Relaxed structures from a DFT study of B on Ga's site next to a vacancy of N in GaN (P63mc)

They can include metastable forms and reference structures, such as a clean host or a free molecule. Learned potentials proposed many of the starting structures, and made any amorphous part.

A periodic cell (BGa77N77, charge +1), relaxed in r2SCAN:
155
Lattice="11.1433 -2.7573 5.1844 -1.5919 -8.2718 10.3687 6.3676 -5.5145 -10.3687" pbc="T T T"
N 7.934 -6.372 -8.417
Ga 6.373 -7.346 -7.773
N 6.377 -7.353 -5.82
N 9.571 -7.341 -5.821
N 12.812 -7.336 -5.815
N 4.79 -4.587 -5.793
Ga 6.366 -9.195 -5.193
Ga 4.784 -6.434 -5.173
Ga 7.97 -6.436 -5.172
Ga 11.18 -6.43 -5.186
N 6.355 -9.202 -3.227
N 9.554 -9.19 -3.235
N 12.747 -9.184 -3.231
N 15.954 -9.129 -3.235
N 4.777 -6.435 -3.22
N 7.961 -6.443 -3.218
N 11.172 -6.437 -3.231
N 3.181 -3.669 -3.218
N 6.368 -3.674 -3.191
Ga 4.768 -10.139 -2.644
Ga 7.963 -10.106 -2.601
Ga 11.15 -10.103 -2.594
Ga 14.348 -10.079 -2.597
Ga 6.365 -7.363 -2.583
Ga 9.567 -7.353 -2.593
Ga 12.774 -7.351 -2.595
Ga 16.023 -7.296 -2.558
Ga 4.769 -4.595 -2.575
Ga 7.961 -4.603 -2.576
N 6.094 -12.711 -0.62
N 4.774 -10.424 -0.621
N 7.954 -10.109 -0.649
N 11.14 -10.107 -0.64
N 14.337 -10.103 -0.642
N 3.212 -7.427 -0.631
N 6.338 -7.422 -0.626
N 9.549 -7.356 -0.639
N 12.746 -7.35 -0.641
N 4.758 -4.597 -0.622
N 7.945 -4.617 -0.623
N 11.141 -4.597 -0.635
N 3.133 -1.783 -0.624
B 4.774 -11.95 -0.518
Ga 7.86 -11.923 -0.002
Ga 11.102 -11.944 -0.005
Ga 14.316 -11.945 -0.012
Ga 6.337 -9.283 -0.002
Ga 9.547 -9.193 -0.001
Ga 12.739 -9.192 -0.001
Ga 7.942 -6.466 0.005
Ga 4.77 -6.449 0.007
Ga 11.145 -6.439 -0.003
Ga 14.329 -6.43 0.012
Ga 3.165 -3.653 0.006
Ga 6.357 -3.678 0.007
Ga 9.542 -3.687 -0.004
Ga 1.525 -0.85 0.001
N 7.887 -11.952 1.949
N 11.114 -11.952 1.949
N 3.223 -9.247 1.948
N 1.611 -6.45 1.95
N 9.549 -14.701 1.962
N 14.324 -11.959 1.954
N 6.33 -9.244 1.951
N 9.54 -9.198 1.952
N 12.738 -9.2 1.956
N 4.774 -6.437 1.958
N 7.946 -6.448 1.96
N 11.142 -6.44 1.952
N 3.176 -3.655 1.959
N 6.366 -3.674 1.96
N 9.55 -3.673 1.96
Ga 9.514 -12.865 2.589
Ga 12.716 -12.864 2.581
Ga 6.266 -12.81 2.627
Ga 4.777 -10.22 2.628
Ga 7.951 -10.113 2.596
Ga 11.138 -10.112 2.59
Ga 14.331 -10.121 2.596
Ga 3.201 -7.381 2.589
Ga 6.352 -7.375 2.592
Ga 9.548 -7.357 2.592
Ga 12.736 -7.359 2.595
Ga 1.598 -4.602 2.589
Ga 4.771 -4.59 2.592
Ga 7.956 -4.597 2.593
Ga 11.142 -4.604 2.586
Ga 3.171 -1.811 2.594
Ga 6.371 -1.836 2.597
N 9.55 -12.864 4.541
N 12.737 -12.869 4.532
N 1.594 -10.109 4.547
N 7.962 -10.109 4.547
N 11.15 -10.113 4.543
N 3.191 -7.357 4.544
N 12.744 -7.37 4.549
N 6.382 -7.339 4.545
N 9.557 -7.347 4.545
N 1.597 -4.596 4.546
N 4.793 -4.585 4.547
N 11.148 -4.598 4.537
N 14.599 -15.47 4.562
N 6.359 -12.862 4.575
N 4.781 -10.116 4.575
N 8.012 -4.536 4.551
Ga 12.832 -14.682 5.18
Ga 11.145 -11.951 5.179
Ga 14.353 -12.042 5.18
Ga 4.78 -11.945 5.24
Ga 7.962 -11.947 5.192
Ga 3.184 -9.19 5.195
Ga 6.377 -9.179 5.192
Ga 9.557 -9.188 5.181
Ga 12.756 -9.221 5.181
Ga 1.595 -6.437 5.174
Ga 4.781 -6.428 5.185
Ga 7.978 -6.403 5.179
Ga 11.152 -6.44 5.183
Ga 3.193 -3.671 5.179
Ga 6.39 -3.663 5.186
Ga 9.622 -3.61 5.181
N 12.811 -14.711 7.132
N 7.961 -11.955 7.144
N 11.156 -11.958 7.132
N 3.179 -9.188 7.148
N 6.367 -9.181 7.143
N 9.555 -9.191 7.136
N 1.578 -6.435 7.14
N 4.768 -6.43 7.142
N 7.967 -6.408 7.133
N 11.151 -6.426 7.135
Ga -0.027 -7.338 7.726
Ga 9.559 -12.869 7.777
Ga 12.746 -12.872 7.779
Ga 1.585 -10.1 7.788
Ga 4.774 -10.1 7.791
Ga 7.956 -10.112 7.768
Ga 11.152 -10.115 7.762
Ga 3.173 -7.349 7.782
Ga 6.369 -7.337 7.774
Ga 9.553 -7.344 7.762
N 4.755 -10.102 9.744
N 7.942 -10.119 9.72
N 11.149 -10.114 9.714
N 3.102 -7.338 9.739
N 6.343 -7.346 9.733
N 9.544 -7.346 9.715
Ga 9.546 -9.194 10.309
Ga 11.142 -11.948 10.363
Ga 3.16 -9.178 10.378
Ga 6.357 -9.189 10.363
N 9.546 -9.194 12.248
N 11.137 -11.938 12.328
N 6.374 -9.193 12.327
Ga 7.978 -10.1 12.91
